Relaxed structures from a DFT study of atomic Ru adsorbed on Ru(0001) precovered with 5.9 N per nm²

They can include metastable forms and reference structures, such as a clean host or a free molecule. Learned potentials proposed many of the starting structures, and made any amorphous part.

A slab (N6Ru65), relaxed in rev-vdW-DF2 with the first 32 atoms held:
71
Lattice="10.8425 0 0 -5.4212 9.3898 0 0 0 22.5" pbc="T T F"
Ru 0 1.565 6
Ru 2.711 1.565 6
Ru 5.421 1.565 6
Ru 8.132 1.565 6
Ru -1.355 3.912 6
Ru 1.355 3.912 6
Ru 4.066 3.912 6
Ru 6.777 3.912 6
Ru -2.711 6.26 6
Ru 0 6.26 6
Ru 2.711 6.26 6
Ru 5.421 6.26 6
Ru -4.066 8.607 6
Ru -1.355 8.607 6
Ru 1.355 8.607 6
Ru 4.066 8.607 6
Ru 1.355 0.783 8.138
Ru 4.066 0.783 8.138
Ru 6.777 0.783 8.138
Ru 9.487 0.783 8.138
Ru 0 3.13 8.138
Ru 2.711 3.13 8.138
Ru 5.421 3.13 8.138
Ru 8.132 3.13 8.138
Ru -1.355 5.477 8.138
Ru 1.355 5.477 8.138
Ru 4.066 5.477 8.138
Ru 6.777 5.477 8.138
Ru -2.711 7.825 8.138
Ru 0 7.825 8.138
Ru 2.711 7.825 8.138
Ru 5.421 7.825 8.138
Ru 1.359 3.919 10.245
Ru 5.418 6.261 10.249
Ru 5.439 1.547 10.252
Ru -0.002 1.555 10.276
Ru 2.707 1.563 10.293
Ru 8.125 1.558 10.258
Ru -1.351 3.926 10.285
Ru 4.056 3.922 10.281
Ru 6.788 3.894 10.297
Ru -2.732 6.266 10.265
Ru 0 6.256 10.263
Ru 2.728 6.265 10.258
Ru -4.078 8.608 10.259
Ru -1.33 8.593 10.28
Ru 1.35 8.623 10.274
Ru 4.077 8.598 10.303
Ru 2.67 7.803 12.315
Ru 1.341 0.835 12.39
Ru 4.032 0.768 12.373
Ru 9.521 0.765 12.387
Ru -0.014 3.119 12.391
Ru 2.725 3.114 12.397
Ru 5.381 3.155 12.381
Ru 8.165 3.185 12.423
Ru 4.015 5.446 12.379
Ru 6.807 5.4 12.392
Ru -1.5 5.51 12.447
Ru 1.431 5.511 12.377
Ru -2.667 7.837 12.378
Ru 6.757 0.725 12.472
Ru -0.001 7.75 12.465
Ru 5.379 7.832 12.465
N 5.315 1.602 13.48
N 8.216 1.574 13.476
N 5.401 6.124 13.472
N -3.999 8.674 13.466
N 1.364 3.899 13.592
N -0.596 6.583 13.887
Ru 0.005 4.926 14.473

A slab (N6Ru65), relaxed in rev-vdW-DF2 with the first 32 atoms held:
71
Lattice="10.8425 0 0 -5.4212 9.3898 0 0 0 22.5" pbc="T T F"
Ru 0 1.565 6
Ru 2.711 1.565 6
Ru 5.421 1.565 6
Ru 8.132 1.565 6
Ru -1.355 3.912 6
Ru 1.355 3.912 6
Ru 4.066 3.912 6
Ru 6.777 3.912 6
Ru -2.711 6.26 6
Ru 0 6.26 6
Ru 2.711 6.26 6
Ru 5.421 6.26 6
Ru -4.066 8.607 6
Ru -1.355 8.607 6
Ru 1.355 8.607 6
Ru 4.066 8.607 6
Ru 1.355 0.783 8.138
Ru 4.066 0.783 8.138
Ru 6.777 0.783 8.138
Ru 9.487 0.783 8.138
Ru 0 3.13 8.138
Ru 2.711 3.13 8.138
Ru 5.421 3.13 8.138
Ru 8.132 3.13 8.138
Ru -1.355 5.477 8.138
Ru 1.355 5.477 8.138
Ru 4.066 5.477 8.138
Ru 6.777 5.477 8.138
Ru -2.711 7.825 8.138
Ru 0 7.825 8.138
Ru 2.711 7.825 8.138
Ru 5.421 7.825 8.138
Ru 5.439 1.557 10.249
Ru 8.128 1.557 10.247
Ru 5.447 6.258 10.245
Ru 0 1.556 10.285
Ru 2.709 1.56 10.296
Ru -1.345 3.927 10.297
Ru 1.359 3.933 10.259
Ru 4.054 3.882 10.251
Ru 6.787 3.913 10.293
Ru -2.734 6.256 10.303
Ru 0.018 6.253 10.263
Ru 2.69 6.256 10.271
Ru -4.075 8.609 10.251
Ru -1.352 8.599 10.288
Ru 1.339 8.628 10.279
Ru 4.076 8.612 10.291
Ru 4.075 5.428 12.298
Ru 2.735 7.837 12.343
Ru 1.352 0.815 12.39
Ru 4.048 0.764 12.387
Ru 9.52 0.788 12.395
Ru -0.006 3.099 12.398
Ru 2.737 3.105 12.387
Ru 5.391 3.178 12.379
Ru 8.169 3.214 12.411
Ru 6.791 5.406 12.442
Ru -1.435 5.491 12.42
Ru -2.671 7.828 12.398
Ru -0.005 7.853 12.396
Ru 6.79 0.749 12.474
Ru 1.423 5.518 12.543
Ru 5.377 7.837 12.485
N 5.337 1.614 13.478
N 8.249 1.641 13.493
N 1.372 3.788 13.508
N -0.116 6.33 13.517
N -3.975 8.664 13.486
N 5.244 6.213 13.659
Ru 3.553 6.752 14.374

A slab (N6Ru65), relaxed in rev-vdW-DF2 with the first 32 atoms held:
71
Lattice="10.8425 0 0 -5.4212 9.3898 0 0 0 22.5" pbc="T T F"
Ru 0 1.565 6
Ru 2.711 1.565 6
Ru 5.421 1.565 6
Ru 8.132 1.565 6
Ru -1.355 3.912 6
Ru 1.355 3.912 6
Ru 4.066 3.912 6
Ru 6.777 3.912 6
Ru -2.711 6.26 6
Ru 0 6.26 6
Ru 2.711 6.26 6
Ru 5.421 6.26 6
Ru -4.066 8.607 6
Ru -1.355 8.607 6
Ru 1.355 8.607 6
Ru 4.066 8.607 6
Ru 1.355 0.783 8.138
Ru 4.066 0.783 8.138
Ru 6.777 0.783 8.138
Ru 9.487 0.783 8.138
Ru 0 3.13 8.138
Ru 2.711 3.13 8.138
Ru 5.421 3.13 8.138
Ru 8.132 3.13 8.138
Ru -1.355 5.477 8.138
Ru 1.355 5.477 8.138
Ru 4.066 5.477 8.138
Ru 6.777 5.477 8.138
Ru -2.711 7.825 8.138
Ru 0 7.825 8.138
Ru 2.711 7.825 8.138
Ru 5.421 7.825 8.138
Ru 0.007 6.257 10.245
Ru 0.002 1.543 10.26
Ru 2.713 1.591 10.292
Ru 5.417 1.566 10.252
Ru 8.128 1.575 10.277
Ru -1.341 3.919 10.278
Ru 1.357 3.919 10.26
Ru 4.061 3.909 10.263
Ru 6.782 3.905 10.287
Ru -2.72 6.254 10.283
Ru 2.727 6.261 10.27
Ru 5.422 6.271 10.266
Ru -4.083 8.596 10.278
Ru -1.346 8.607 10.284
Ru 1.345 8.612 10.278
Ru 4.08 8.596 10.258
Ru 1.383 0.809 12.377
Ru 4.046 0.76 12.378
Ru 6.799 0.762 12.379
Ru 9.439 0.847 12.378
Ru -0.057 2.992 12.437
Ru 5.392 3.16 12.379
Ru 8.182 3.158 12.355
Ru 4.024 5.411 12.386
Ru 6.827 5.388 12.396
Ru -1.413 5.456 12.412
Ru 1.411 5.527 12.389
Ru -2.652 7.814 12.382
Ru -0.006 7.831 12.397
Ru 2.648 7.828 12.373
Ru 2.642 3.164 12.463
Ru 5.412 7.808 12.509
N 5.421 1.561 13.43
N 5.424 6.05 13.495
N -3.911 8.667 13.498
N 3.902 8.694 13.493
N -0.031 6.269 13.607
N 1.315 3.231 13.863
Ru 0.181 4.575 14.476
